Relaxed point defects in Zr3TiN4 (R-3m)

Each is one defect in a periodic cell, named by the atoms that it adds and removes. Nearby atoms may have rearranged, and its site needn't be the most stable one. Unless it was free, the lattice is the bulk crystal's, which may come from another functional.

One N vacancy (N35Ti9Zr27), relaxed in r2SCAN:
71
Lattice="1.5942 0.9204 10.383 -11.1592 -0.9204 -10.383 -17.5358 -10.1243 -20.766" pbc="T T T"
N -23.913 -10.121 -24.775
N -22.328 -9.201 -22.1
Zr -20.717 -10.123 -20.765
Zr -19.13 -7.368 -20.757
N -20.731 -8.282 -19.423
N -17.533 -8.271 -19.436
Zr -22.318 -9.207 -18.072
Zr -19.147 -9.192 -18.103
Zr -15.924 -9.194 -18.102
Zr -17.534 -6.46 -18.076
N -19.13 -7.359 -16.75
N -15.941 -7.356 -16.75
Ti -20.712 -8.294 -15.572
Ti -14.361 -8.291 -15.579
Ti -15.924 -5.53 -15.58
Ti -17.536 -8.175 -15.526
N -19.111 -9.215 -14.429
N -15.959 -9.214 -14.421
N -17.535 -6.432 -14.397
N -14.345 -6.445 -14.392
Zr -19.137 -7.376 -13.068
Zr -15.938 -7.374 -13.069
Zr -12.751 -7.362 -13.081
Zr -14.333 -4.598 -13.072
N -17.528 -8.294 -11.729
N -14.347 -8.283 -11.723
N -15.946 -5.519 -11.733
N -12.755 -5.532 -11.717
Zr -14.351 -6.447 -10.381
Zr -11.153 -6.439 -10.391
Zr -12.748 -3.676 -10.382
Zr -9.57 -3.679 -10.374
N -9.553 -1.845 -9.053
N -12.748 -7.36 -9.045
N -14.352 -4.598 -9.036
N -11.162 -4.608 -9.04
N -7.964 -4.598 -9.034
Zr -12.756 -5.521 -7.689
Zr -9.562 -5.52 -7.689
Zr -11.158 -2.782 -7.72
Zr -7.985 -2.751 -7.693
N -11.16 -6.443 -6.369
N -12.755 -3.687 -6.368
N -9.562 -3.684 -6.367
N -6.377 -3.682 -6.383
N -7.965 -0.923 -6.367
Ti -11.162 -4.587 -5.189
Ti -7.987 -4.611 -5.199
Ti -6.374 -1.821 -5.197
Ti -9.471 -1.895 -5.143
N -9.567 -5.524 -4.018
N -7.962 -2.766 -4.014
N -4.793 -2.767 -4.009
N -11.159 -2.739 -4.046
Zr -9.58 -3.681 -2.685
Zr -6.379 -3.683 -2.707
Zr -7.978 -0.912 -2.686
Zr -4.772 -0.91 -2.689
N -7.965 -4.598 -1.345
N -9.57 -1.829 -1.346
N -6.376 -1.847 -1.35
N -3.184 -1.838 -1.344
Zr -4.784 -2.762 0.001
Zr -6.382 -0.001 0.002
Zr -0.001 0 0.021
N -4.781 -0.927 1.347
N -1.606 -0.927 1.336
Zr -3.175 -1.833 2.695
N -3.194 0.001 4.015
Ti -1.687 -0.974 5.244
Zr -0.004 -0.002 7.655
